Relaxed structures from a DFT study of these cases:
- an O vacancy near the interface of amorphous Al2O3 on bixbyite In2O3(001)
- an O vacancy with added 2 H near the interface of amorphous Al2O3 on bixbyite In2O3(001)

They can include metastable forms and reference structures, such as a clean host or a free molecule. Learned potentials proposed many of the starting structures, and made any amorphous part.

A periodic cell (Al44H2In48O137, charge +2), relaxed in HSE06:
231
Lattice="10.1571 0 0 0 10.1571 0 0 0 26.5713" pbc="T T T"
O 6.456 4.012 0.159
O 1.952 4.499 0.28
O 3.873 9.492 0.354
In 2.684 7.787 0.96
In 7.872 2.7 1.119
In 0.086 4.962 1.086
In 0.215 9.845 1.079
In 5.293 0.575 1.247
In 2.714 2.791 1.25
In 7.617 7.768 1.155
In 5.36 5.441 1.275
O 9.315 1.251 2.101
O 1.201 6.438 2.142
O 6.317 9.102 2.138
O 4.201 4.047 2.242
O 4.013 6.8 2.337
O 1.721 9.175 2.419
O 8.749 4.138 2.482
O 6.803 6.35 2.53
O 9.082 8.674 2.477
O 3.673 1.345 2.554
O 6.505 1.736 2.627
O 1.384 3.634 2.696
In 7.831 0.134 3.32
In 2.661 5.249 3.309
In 0.492 7.767 3.643
In 9.989 2.675 3.674
In 5.53 7.767 3.663
In 4.928 2.685 3.757
In 2.677 0.159 3.987
In 7.806 5.229 4.053
O 1.362 1.702 4.838
O 6.456 3.684 4.825
O 9.125 6.809 4.802
O 4.024 8.732 4.766
O 8.76 1.272 4.869
O 3.672 4.145 4.916
O 1.747 6.362 4.879
O 6.806 9.196 4.856
O 6.336 6.444 5.237
O 1.272 9.112 5.211
O 4.116 1.34 5.281
O 9.22 4.035 5.256
In 0.173 0.5 6.206
In 2.703 2.708 6.208
In 7.796 2.696 6.207
In 5.237 4.902 6.221
In 0.18 5.586 6.197
In 2.693 7.781 6.198
In 7.774 7.782 6.189
In 5.249 9.97 6.19
O 6.362 1.359 7.182
O 1.288 4.055 7.203
O 4.119 6.439 7.204
O 9.206 9.125 7.173
O 6.814 4.119 7.548
O 8.762 6.372 7.547
O 1.739 1.288 7.589
O 9.134 1.729 7.639
O 1.367 6.82 7.64
O 6.438 8.755 7.621
O 3.67 9.204 7.555
O 4.041 3.663 7.681
In 7.782 0.165 8.371
In 2.701 5.248 8.403
In 0.522 2.708 8.732
In 5.592 2.689 8.735
In 4.89 7.797 8.719
In 9.988 7.795 8.718
In 7.803 5.239 9.045
In 2.71 0.173 9.089
O 6.437 6.817 9.825
O 6.819 1.258 9.94
O 9.149 3.678 9.858
O 1.357 8.768 9.889
O 8.757 9.221 9.93
O 4.051 1.729 9.959
O 1.741 4.144 9.976
O 3.647 6.391 9.968
O 6.396 4.042 10.27
O 9.235 6.445 10.31
O 4.13 9.149 10.332
O 1.287 1.377 10.355
In 7.81 2.711 11.228
In 5.246 5.559 11.176
In 7.787 7.78 11.207
In 5.24 0.518 11.293
In 2.7 2.703 11.312
In 0.178 4.903 11.264
In 2.701 7.835 11.284
In 0.158 10.006 11.269
O 4.155 4.048 12.175
O 6.326 9.103 12.298
O 9.216 1.387 12.353
O 1.251 6.45 12.387
O 6.858 6.283 12.519
O 6.441 1.798 12.61
O 8.791 4.115 12.61
O 9.092 8.798 12.635
O 1.393 3.678 12.729
O 4.037 6.876 12.695
O 1.728 9.213 12.662
O 3.627 1.306 12.92
In 7.731 0.16 13.366
In 2.739 5.285 13.402
In 5.675 7.541 13.726
In 4.926 2.761 13.815
In 10.024 2.766 13.846
In 0.412 7.801 13.796
In 7.9 5.252 14.122
In 2.499 0.172 14.303
O 3.783 4.225 14.822
O 8.852 7.02 14.771
O 6.783 8.899 15.009
H 4.163 9.115 14.96
O 1.014 1.523 15.11
O 6.65 3.566 15.052
O 8.607 1.039 15.17
O 5.8 1.217 15.161
O 6.155 6.128 15.231
O 9.247 4.068 15.338
O 2.227 6.355 15.322
O 1.058 9.079 15.34
Al 7.245 2.032 15.751
Al 5.471 9.824 15.791
Al 7.983 7.972 15.977
Al 10.076 0.185 16.079
O 3.198 1.188 16.327
Al 6.019 4.727 16.269
Al 3.038 4.895 16.308
O 1.516 3.917 16.387
Al 10.081 4.699 16.742
Al 1.745 2.17 16.767
Al 1.635 7.091 16.842
O 9.099 9.024 16.885
H 3.63 0.743 17.066
O 4.605 4.1 17.133
O 0.001 6.428 17.147
O 7.452 4.824 17.401
O 7.045 7.543 17.384
O 0.533 1.077 17.543
O 7.233 2.03 17.51
O 5.53 9.811 17.505
O 2.78 5.997 17.739
O 1.396 8.415 18.025
O 9.704 3.874 18.335
O 2.373 2.812 18.448
Al 7.577 6.257 18.444
Al 9.782 8.17 18.384
Al 7.941 3.38 18.462
Al 4.113 3.208 18.58
Al 5.814 8.224 18.628
Al 6.42 0.799 18.691
O 4.085 7.964 18.95
Al 0.699 0.719 19.296
O 4.894 1.737 19.292
Al 1.045 3.607 19.4
O 6.179 6.565 19.409
Al 2.549 8.684 19.366
Al 3.291 6.168 19.487
O 8.88 6.951 19.458
O 6.744 9.41 19.582
O 9.67 9.557 19.591
O 2.399 0.247 19.722
O 6.863 3.903 19.72
O 4.242 4.53 19.707
O 7.643 1.464 19.965
O 0.271 2.2 20.201
O 1.827 4.905 20.265
O 2.079 7.326 20.346
Al 5.917 5.319 20.638
Al 8.172 9.857 20.66
Al 3.907 1 20.776
Al 6.505 2.58 20.946
O 4.275 6.271 21.219
Al 8.558 6.796 21.287
O 3.086 2.465 21.512
Al 3.704 4.207 21.471
Al 9.303 2.283 21.645
O 5.528 1.241 21.71
O 7.306 5.676 21.729
Al 1.648 6.163 21.696
O 5.454 3.945 21.819
O 7.861 8.388 21.785
O 3.707 9.511 21.761
O 9.145 0.544 22.007
O 10.037 6.127 22.032
O 7.777 2.96 22.105
Al 3.975 7.728 22.214
O 0.163 3.415 22.542
O 2.501 4.667 22.695
O 1.467 0.98 22.932
Al 1.833 2.86 22.85
O 2.4 7.352 22.891
Al 6.942 4.241 23.119
Al 2.915 0.011 23.206
Al 10.144 0.08 23.407
Al 9.954 4.974 23.442
Al 6.927 8.32 23.355
Al 5.716 1.205 23.475
O 5.214 7.759 23.487
O 0.112 8.583 23.96
O 6.894 10.049 23.976
O 4.093 0.946 24.106
O 6.159 2.746 24.164
O 8.424 4.694 24.185
O 6.125 5.417 24.171
O 7.95 7.412 24.436
O 1.671 3.145 24.619
O 0.878 5.87 24.572
Al 1.762 7.718 24.574
O 2.497 9.37 24.662
O 9.486 1.075 24.774
Al 4.828 6.361 24.914
Al 2.332 4.868 25.18
O 4.112 4.596 25.302
Al 7.486 5.843 25.263
Al 7.921 0.373 25.38
Al 9.447 7.809 25.41
O 3.142 6.826 25.48
Al 0.471 2.259 25.593
Al 5.267 3.276 25.591
Al 3.226 0.49 25.759
O 6.03 6.732 26.299
O 0.884 8.091 26.331
O 8.615 9.177 26.32
O 4.214 2.013 26.434
O 1.587 1.176 26.545
O 6.939 1.188 26.522
O 8.794 6.37 26.542
O 9.586 3.236 26.564

A periodic cell (Al44H2In48O137, charge +2), relaxed in HSE06:
231
Lattice="10.1571 0 0 0 10.1571 0 0 0 26.5713" pbc="T T T"
O 6.459 4.01 0.161
O 1.956 4.5 0.281
O 3.875 9.491 0.358
In 2.686 7.787 0.959
In 7.874 2.698 1.119
In 0.087 4.961 1.085
In 0.216 9.845 1.078
In 5.295 0.576 1.247
In 2.715 2.79 1.248
In 7.616 7.767 1.153
In 5.361 5.439 1.274
O 9.316 1.249 2.102
O 1.201 6.437 2.143
O 6.318 9.101 2.137
O 4.201 4.048 2.243
O 4.013 6.8 2.337
O 1.72 9.175 2.418
O 8.748 4.138 2.483
O 6.801 6.351 2.53
O 9.081 8.674 2.477
O 3.672 1.346 2.554
O 6.505 1.737 2.628
O 1.384 3.634 2.695
In 7.83 0.134 3.318
In 2.659 5.25 3.307
In 0.489 7.767 3.64
In 9.985 2.677 3.673
In 5.526 7.769 3.661
In 4.925 2.686 3.756
In 2.672 0.161 3.985
In 7.802 5.23 4.052
O 1.357 1.704 4.837
O 6.45 3.687 4.827
O 9.119 6.812 4.801
O 4.02 8.736 4.763
O 8.754 1.275 4.87
O 3.668 4.148 4.914
O 1.743 6.364 4.878
O 6.801 9.2 4.856
O 6.33 6.447 5.236
O 1.265 9.115 5.209
O 4.111 1.344 5.281
O 9.214 4.037 5.257
In 0.166 0.502 6.203
In 2.697 2.713 6.205
In 7.789 2.7 6.207
In 5.229 4.906 6.22
In 0.173 5.59 6.194
In 2.686 7.785 6.194
In 7.767 7.786 6.186
In 5.243 9.974 6.187
O 6.352 1.363 7.187
O 1.28 4.06 7.2
O 4.111 6.444 7.2
O 9.196 9.13 7.172
O 6.805 4.122 7.55
O 8.754 6.375 7.546
O 1.728 1.295 7.584
O 9.123 1.733 7.639
O 1.358 6.826 7.637
O 6.429 8.761 7.62
O 3.661 9.21 7.551
O 4.031 3.67 7.68
In 7.77 0.171 8.372
In 2.692 5.256 8.398
In 0.509 2.717 8.726
In 5.581 2.696 8.736
In 4.878 7.805 8.714
In 9.977 7.8 8.712
In 7.793 5.242 9.044
In 2.701 0.181 9.082
O 6.426 6.823 9.819
O 9.136 3.683 9.858
O 1.346 8.777 9.881
O 8.744 9.227 9.926
O 6.805 1.263 9.952
O 4.04 1.737 9.952
O 1.727 4.157 9.971
O 3.635 6.403 9.964
O 1.274 1.388 10.345
O 6.383 4.048 10.278
O 9.222 6.453 10.307
O 4.119 9.157 10.328
In 7.796 2.716 11.231
In 5.235 5.578 11.172
In 7.772 7.786 11.204
In 5.222 0.522 11.297
In 2.684 2.716 11.297
In 0.165 4.915 11.259
In 2.688 7.847 11.281
In 0.147 10.016 11.256
O 4.138 4.069 12.159
O 9.204 1.397 12.349
O 6.314 9.108 12.297
O 1.234 6.467 12.389
O 6.838 6.301 12.523
O 6.435 1.788 12.643
O 8.765 4.134 12.601
O 9.088 8.8 12.621
O 1.716 9.236 12.648
O 1.378 3.692 12.723
O 4.021 6.888 12.692
O 3.618 1.33 12.885
In 7.737 0.147 13.354
In 2.719 5.301 13.402
In 5.65 7.553 13.739
In 4.922 2.799 13.767
In 9.99 2.799 13.836
In 0.403 7.819 13.802
In 7.886 5.279 14.124
In 2.449 0.234 14.273
O 3.778 4.234 14.81
O 8.828 7.057 14.771
O 6.641 3.546 15.048
O 6.746 8.922 15.02
H 4.135 9.077 14.984
O 0.915 1.536 15.109
O 8.523 1.018 15.178
O 6.133 6.112 15.228
O 5.645 1.25 15.279
O 9.25 4.124 15.316
O 2.224 6.36 15.324
O 1.037 9.117 15.319
Al 7.171 2.002 15.769
Al 5.411 9.792 15.837
Al 7.966 8.003 15.984
Al 10.045 0.2 16.077
H 4.074 1.633 16.13
O 3.175 1.282 16.154
Al 6.017 4.71 16.27
Al 3.038 4.888 16.303
O 1.507 3.928 16.379
Al 10.076 4.711 16.739
Al 1.733 2.183 16.751
Al 1.651 7.08 16.855
O 9.093 9.034 16.896
O 4.602 4.044 17.119
O 0.009 6.436 17.153
O 7.448 4.81 17.401
O 7.051 7.525 17.386
O 0.557 1.064 17.537
O 7.223 2.022 17.523
O 5.588 9.777 17.537
O 2.803 5.987 17.734
O 1.409 8.412 18.019
O 9.706 3.869 18.324
O 2.376 2.805 18.433
Al 7.588 6.244 18.445
Al 9.792 8.165 18.383
Al 7.943 3.369 18.466
Al 4.113 3.189 18.596
Al 5.834 8.218 18.643
Al 6.43 0.781 18.712
O 4.101 7.948 18.954
Al 0.718 0.712 19.294
O 4.912 1.736 19.315
Al 1.05 3.603 19.392
O 6.195 6.556 19.417
Al 2.568 8.685 19.355
Al 3.311 6.168 19.486
O 8.89 6.943 19.459
O 6.756 9.398 19.619
O 9.685 9.551 19.592
O 2.408 0.24 19.741
O 6.878 3.901 19.728
O 4.253 4.524 19.703
O 7.659 1.459 19.971
O 0.278 2.196 20.193
O 1.833 4.901 20.256
O 2.093 7.324 20.339
Al 5.932 5.311 20.645
Al 8.192 9.846 20.67
Al 3.916 0.991 20.782
Al 6.508 2.571 20.948
O 4.285 6.262 21.223
Al 8.569 6.788 21.288
O 3.095 2.462 21.512
Al 3.714 4.204 21.471
Al 9.307 2.278 21.637
O 5.537 1.234 21.72
O 7.317 5.669 21.739
Al 1.656 6.16 21.687
O 5.462 3.938 21.822
O 7.883 8.378 21.797
O 3.722 9.504 21.77
O 9.159 0.54 22.009
O 10.048 6.12 22.03
O 7.782 2.951 22.109
Al 3.984 7.722 22.216
O 0.169 3.409 22.536
O 2.504 4.665 22.689
Al 1.839 2.857 22.847
O 1.478 0.977 22.938
O 2.407 7.347 22.888
Al 6.953 4.233 23.122
Al 2.925 0.006 23.21
Al 10.155 0.077 23.411
Al 9.964 4.968 23.44
Al 6.938 8.311 23.358
Al 5.724 1.198 23.481
O 5.223 7.748 23.489
O 0.119 8.579 23.962
O 6.901 10.04 23.98
O 4.101 0.941 24.113
O 6.168 2.739 24.169
O 8.435 4.686 24.188
O 6.134 5.406 24.178
O 7.958 7.404 24.442
O 1.671 3.149 24.617
O 0.882 5.87 24.573
Al 1.768 7.713 24.571
O 2.503 9.364 24.665
O 9.492 1.071 24.777
Al 4.836 6.356 24.913
Al 2.337 4.869 25.181
O 4.116 4.593 25.3
Al 7.496 5.834 25.266
Al 7.928 0.368 25.382
Al 9.455 7.803 25.411
O 3.148 6.821 25.478
Al 0.475 2.259 25.591
Al 5.272 3.275 25.59
Al 3.23 0.487 25.761
O 6.035 6.73 26.3
O 0.889 8.088 26.333
O 8.621 9.172 26.322
O 4.219 2.013 26.437
O 1.591 1.176 26.544
O 6.946 1.182 26.525
O 8.799 6.365 26.547
O 9.59 3.233 26.567

A periodic cell (Al44H2In48O137), relaxed in HSE06:
231
Lattice="10.1571 0 0 0 10.1571 0 0 0 26.5713" pbc="T T T"
O 1.556 1.087 0.007
O 6.495 3.974 0.175
O 1.923 4.48 0.175
O 3.856 9.435 0.341
In 2.656 7.726 0.914
In 0.087 4.936 1.016
In 7.867 2.664 1.142
In 7.596 7.718 1.143
In 0.205 9.79 1.079
In 2.711 2.798 1.19
In 5.313 5.399 1.205
In 5.265 0.533 1.25
O 9.31 1.209 2.102
O 1.191 6.397 2.121
O 6.31 9.068 2.131
O 4.193 4.013 2.228
O 3.997 6.764 2.303
O 1.719 9.127 2.41
O 3.662 1.326 2.538
O 8.769 4.118 2.473
O 6.774 6.3 2.505
O 9.073 8.626 2.469
O 6.497 1.696 2.634
O 1.391 3.61 2.653
In 7.833 0.1 3.319
In 2.66 5.22 3.293
In 0.503 7.734 3.633
In 5.53 7.726 3.647
In 4.927 2.666 3.746
In 10.005 2.656 3.658
In 2.684 0.135 3.97
In 7.816 5.209 4.034
O 4.039 8.71 4.74
O 1.381 1.693 4.822
O 6.469 3.664 4.813
O 9.137 6.785 4.79
O 6.818 9.165 4.846
O 8.777 1.253 4.856
O 3.685 4.13 4.9
O 1.761 6.343 4.865
O 9.244 4.02 5.242
O 6.357 6.425 5.224
O 1.29 9.095 5.197
O 4.131 1.318 5.267
In 0.198 0.49 6.201
In 2.729 2.696 6.211
In 7.822 2.683 6.202
In 5.261 4.886 6.22
In 0.201 5.567 6.202
In 2.719 7.766 6.192
In 7.799 7.766 6.192
In 5.276 9.959 6.186
O 6.396 1.349 7.167
O 1.321 4.046 7.204
O 4.149 6.434 7.191
O 9.236 9.111 7.155
O 6.86 4.116 7.539
O 8.8 6.36 7.537
O 3.7 9.193 7.527
O 1.769 1.273 7.568
O 9.173 1.726 7.624
O 1.401 6.808 7.63
O 6.47 8.753 7.61
O 4.084 3.666 7.657
In 7.82 0.164 8.38
In 2.745 5.243 8.42
In 0.563 2.693 8.746
In 5.649 2.7 8.745
In 4.927 7.795 8.726
In 10.038 7.793 8.727
In 2.758 0.174 9.082
In 7.858 5.226 9.061
O 6.498 6.814 9.79
O 6.881 1.287 9.931
O 4.097 1.74 9.878
O 9.202 3.661 9.87
O 1.415 8.763 9.891
O 8.831 9.225 9.902
O 1.788 4.131 9.975
O 3.708 6.394 9.966
O 1.336 1.369 10.333
O 6.46 4.047 10.284
O 9.297 6.423 10.29
O 4.171 9.162 10.299
In 5.335 5.596 11.206
In 7.856 7.787 11.19
In 5.279 0.552 11.292
In 2.764 2.697 11.315
In 7.887 2.707 11.278
In 0.231 4.878 11.302
In 2.77 7.85 11.301
In 0.233 10.004 11.303
O 6.414 9.128 12.149
O 4.211 4.099 12.157
O 1.329 6.446 12.335
O 9.303 1.371 12.387
O 6.951 6.306 12.502
O 6.535 1.801 12.637
O 9.188 8.762 12.603
O 3.739 1.361 12.73
O 8.873 4.099 12.652
O 4.132 6.939 12.71
O 1.79 9.206 12.704
O 1.456 3.658 12.763
In 7.788 0.129 13.384
In 2.81 5.306 13.391
In 5.8 7.64 13.718
In 4.99 2.785 13.784
In 0.469 7.748 13.803
In 10.13 2.715 13.965
In 7.99 5.264 14.162
In 2.78 10.148 14.331
O 3.902 4.316 14.828
O 8.927 7.023 14.828
O 6.949 8.973 14.81
O 6.754 3.577 15.052
O 8.729 1.134 15.177
O 5.755 1.318 15.217
O 1.223 1.434 15.216
O 6.228 6.139 15.165
O 2.144 6.347 15.231
O 9.395 4.137 15.377
O 1.094 8.879 15.468
Al 7.279 2.003 15.767
H 4.269 8.114 15.927
Al 7.982 8.095 15.912
Al 0.051 0.173 16.128
H 4.675 7.518 16.131
Al 6.008 4.749 16.195
Al 4.584 0.59 16.264
Al 3.083 5.012 16.301
O 1.612 3.979 16.465
Al 1.624 7.335 16.682
Al 0.037 4.799 16.799
Al 1.846 2.239 16.908
O 9.094 9.094 16.9
O 3.58 1.835 16.966
O 4.627 4.289 17.173
O 0.08 6.534 17.221
O 7.449 4.898 17.348
O 6.995 7.645 17.303
O 7.293 2.085 17.537
O 5.517 9.996 17.527
O 0.593 1.111 17.59
O 2.885 6.25 17.622
O 1.374 8.567 18.008
Al 4.014 3.13 18.439
Al 7.949 3.511 18.41
O 9.711 4.002 18.405
Al 7.442 6.335 18.361
Al 9.778 8.174 18.355
Al 5.796 8.405 18.468
O 2.231 2.928 18.649
Al 6.457 0.866 18.719
O 4.111 8.173 18.945
O 5.949 6.529 19.229
Al 0.679 0.755 19.336
Al 3.643 6.365 19.31
Al 2.52 8.761 19.318
O 4.961 1.844 19.417
O 8.736 6.993 19.417
O 6.784 9.413 19.525
Al 0.956 3.653 19.581
O 9.675 9.551 19.633
O 6.858 3.925 19.69
O 4.125 4.541 19.657
O 2.375 0.29 19.787
O 7.616 1.442 20.038
O 2.098 7.278 20.147
O 0.157 2.201 20.253
Al 5.829 5.272 20.547
O 1.744 4.769 20.692
Al 8.149 9.876 20.655
Al 3.886 1.028 20.785
Al 6.407 2.573 20.896
O 4.291 6.33 21.161
Al 8.426 6.83 21.227
O 3.025 2.428 21.534
Al 3.556 4.218 21.458
Al 1.492 6.351 21.501
Al 9.231 2.283 21.694
O 7.184 5.715 21.661
O 5.491 1.213 21.751
O 5.374 3.938 21.759
O 7.781 8.412 21.783
O 3.682 9.479 21.767
O 9.928 6.194 21.963
O 9.083 0.54 22.06
O 7.703 2.991 22.078
Al 3.961 7.716 22.201
O 0.157 3.394 22.603
O 2.33 7.312 22.781
O 1.429 0.92 22.936
Al 1.852 2.799 22.92
Al 6.846 4.256 23.051
O 2.765 4.447 23.075
Al 2.887 10.137 23.195
Al 10.111 0.044 23.41
Al 9.904 4.992 23.37
Al 6.871 8.326 23.351
Al 5.67 1.197 23.491
O 5.167 7.753 23.503
O 0.082 8.536 23.942
O 6.84 10.035 24.006
O 4.051 0.904 24.126
O 8.367 4.719 24.107
O 6.065 5.408 24.15
O 6.11 2.741 24.166
O 7.907 7.415 24.419
O 0.863 5.825 24.491
Al 1.724 7.644 24.514
O 2.467 9.303 24.635
O 1.667 2.972 24.69
O 9.452 1.008 24.801
Al 4.806 6.358 24.921
Al 2.38 4.735 25.006
Al 7.455 5.832 25.216
Al 7.882 0.33 25.395
O 3.124 6.807 25.396
Al 9.416 7.78 25.392
O 4.17 4.606 25.537
Al 0.433 2.171 25.625
Al 5.288 3.235 25.634
Al 3.191 0.428 25.749
O 6.033 6.729 26.284
O 0.854 8.036 26.312
O 8.586 9.134 26.327
O 4.206 1.961 26.438
O 6.913 1.16 26.536
O 8.776 6.332 26.502
O 9.555 3.182 26.563

A periodic cell (Al44H2In48O137, charge +1, net moment 1 μB), relaxed in HSE06:
231
Lattice="10.1571 0 0 0 10.1571 0 0 0 26.5713" pbc="T T T"
O 9.646 3.208 0.006
O 6.668 4.099 0.107
O 2.096 4.52 0.153
O 3.88 9.353 0.341
In 0.186 4.932 1.01
In 2.625 7.726 0.992
In 0.211 9.796 1.081
In 7.949 2.703 1.182
In 2.756 2.774 1.188
In 5.316 5.406 1.188
In 7.63 7.716 1.187
In 5.254 0.491 1.307
O 9.32 1.218 2.086
O 1.214 6.397 2.122
O 6.332 9.067 2.14
O 4.258 3.978 2.203
O 4.001 6.739 2.309
O 1.714 9.131 2.419
O 8.825 4.137 2.488
O 6.774 6.287 2.502
O 9.094 8.637 2.479
O 3.67 1.301 2.557
O 6.525 1.696 2.597
O 1.416 3.611 2.607
In 7.849 0.102 3.344
In 2.695 5.199 3.311
In 10.037 2.665 3.682
In 0.503 7.723 3.661
In 5.542 7.707 3.671
In 4.948 2.644 3.762
In 2.69 0.119 4.002
In 7.822 5.195 4.045
O 4.037 8.687 4.735
O 1.39 1.683 4.822
O 6.484 3.64 4.812
O 9.135 6.772 4.787
O 6.819 9.149 4.843
O 8.794 1.251 4.851
O 3.696 4.096 4.888
O 1.76 6.321 4.852
O 9.247 4.002 5.247
O 6.362 6.399 5.221
O 1.292 9.08 5.202
O 4.14 1.296 5.27
In 0.197 0.469 6.219
In 2.735 2.665 6.229
In 7.824 2.664 6.223
In 5.267 4.859 6.233
In 0.197 5.546 6.212
In 2.717 7.737 6.201
In 7.794 7.744 6.205
In 5.272 9.932 6.205
O 9.224 9.088 7.149
O 6.39 1.326 7.172
O 1.316 4.011 7.196
O 4.14 6.4 7.161
O 6.847 4.086 7.544
O 8.782 6.326 7.531
O 3.692 9.165 7.525
O 1.767 1.244 7.573
O 9.168 1.698 7.626
O 1.383 6.776 7.613
O 6.457 8.722 7.609
O 4.08 3.624 7.659
In 7.804 0.137 8.391
In 2.726 5.202 8.412
In 4.914 7.753 8.728
In 10.011 7.753 8.727
In 0.55 2.666 8.76
In 5.629 2.666 8.771
In 2.739 0.128 9.094
In 7.832 5.201 9.072
O 6.472 6.772 9.79
O 6.859 1.262 9.936
O 4.076 1.695 9.931
O 9.171 3.624 9.874
O 3.685 6.347 9.905
O 1.391 8.719 9.858
O 8.801 9.183 9.892
O 1.761 4.091 9.977
O 1.315 1.326 10.336
O 6.434 4.019 10.292
O 9.263 6.391 10.288
O 4.142 9.117 10.303
In 5.3 5.553 11.224
In 7.811 7.748 11.21
In 5.261 0.501 11.309
In 2.721 2.649 11.336
In 7.849 2.683 11.296
In 0.188 4.841 11.302
In 2.735 7.77 11.266
In 0.18 9.962 11.272
O 6.419 9.121 12.12
O 4.189 3.988 12.154
O 1.272 6.394 12.336
O 9.273 1.349 12.384
O 6.878 6.335 12.545
O 4.087 6.759 12.576
O 9.163 8.726 12.594
O 1.719 9.143 12.619
O 6.483 1.774 12.655
O 8.818 4.09 12.663
O 1.411 3.617 12.762
O 3.67 1.305 12.856
In 7.782 0.103 13.37
In 2.773 5.254 13.371
In 4.972 2.787 13.809
In 0.435 7.712 13.79
In 5.626 7.722 13.753
In 10.071 2.726 13.979
H 4.194 8.883 14
In 7.934 5.313 14.151
In 2.663 10.13 14.19
O 3.87 4.311 14.831
O 6.984 9.004 14.807
O 8.933 7.016 14.871
O 6.722 3.6 15.071
O 8.741 1.196 15.186
O 1.281 1.45 15.207
O 6.174 6.206 15.183
O 2.16 6.392 15.218
O 5.699 1.324 15.27
O 9.382 4.183 15.376
O 1.124 8.939 15.395
Al 7.255 2.02 15.776
Al 7.981 8.126 15.91
H 3.46 9.845 15.905
Al 0.069 0.214 16.121
Al 5.996 4.809 16.199
Al 3.093 5.07 16.289
Al 4.617 0.684 16.451
O 1.612 4.039 16.48
Al 1.657 7.38 16.666
Al 0.031 4.852 16.789
Al 1.856 2.305 16.918
O 9.13 9.12 16.883
O 3.601 1.956 17.017
O 4.625 4.37 17.189
O 0.114 6.584 17.237
O 7.445 4.948 17.346
O 7.015 7.705 17.332
O 0.604 1.167 17.58
O 7.298 2.125 17.555
O 2.922 6.33 17.603
O 5.578 10.047 17.622
O 1.399 8.63 17.973
Al 9.806 8.2 18.339
Al 4.015 3.202 18.447
Al 7.946 3.569 18.406
O 9.706 4.057 18.41
Al 7.451 6.377 18.364
Al 5.834 8.444 18.524
O 2.227 2.985 18.674
Al 6.513 0.912 18.775
O 4.134 8.223 18.973
Al 0.698 0.809 19.326
Al 3.658 6.417 19.297
O 5.975 6.584 19.263
Al 2.529 8.804 19.296
O 4.989 1.919 19.442
O 8.749 7.015 19.429
Al 0.941 3.701 19.585
O 6.823 9.452 19.59
O 9.71 9.587 19.63
O 6.873 3.991 19.709
O 4.124 4.599 19.67
O 2.396 0.336 19.774
O 7.659 1.497 20.076
O 2.09 7.319 20.127
O 0.165 2.241 20.265
Al 5.821 5.322 20.567
O 1.735 4.8 20.719
Al 8.203 9.904 20.671
Al 3.882 1.073 20.779
Al 6.399 2.623 20.895
O 4.291 6.376 21.168
Al 8.41 6.839 21.226
Al 3.538 4.255 21.461
Al 1.454 6.393 21.474
O 3.016 2.458 21.551
O 5.49 1.239 21.743
Al 9.203 2.321 21.68
O 7.128 5.785 21.741
O 5.356 3.975 21.772
O 7.848 8.439 21.803
O 3.673 9.516 21.77
O 9.899 6.196 21.972
O 9.092 0.58 22.08
O 7.691 3.056 22.079
Al 3.932 7.762 22.169
O 0.135 3.408 22.639
O 2.299 7.34 22.756
Al 1.842 2.824 22.929
O 1.437 0.934 22.993
Al 6.777 4.268 23.075
O 2.785 4.466 23.095
Al 2.891 10.147 23.211
Al 6.945 8.355 23.343
Al 10.104 0.068 23.427
Al 9.841 5.003 23.387
Al 5.678 1.186 23.467
O 5.199 7.838 23.468
O 0.047 8.556 23.969
O 6.868 10.049 24.015
O 6.151 2.72 24.141
O 8.28 4.742 24.125
O 4.08 0.875 24.156
O 5.881 5.348 24.281
O 0.827 5.83 24.497
O 7.842 7.367 24.468
Al 1.701 7.612 24.499
O 2.515 9.24 24.629
O 1.697 3 24.701
O 9.462 1.038 24.826
Al 2.431 4.777 24.938
Al 4.893 6.689 24.862
Al 7.399 5.738 25.35
O 3.167 6.655 25.259
Al 7.88 0.396 25.403
Al 9.377 7.775 25.402
Al 0.483 2.17 25.618
O 4.274 4.348 25.604
Al 3.221 0.367 25.76
Al 5.543 2.986 25.755
O 6 6.804 26.313
O 0.87 8.008 26.305
O 8.561 9.178 26.339
O 6.857 1.363 26.431
O 4.263 1.871 26.497
O 8.774 6.338 26.538
O 1.598 1.066 26.563
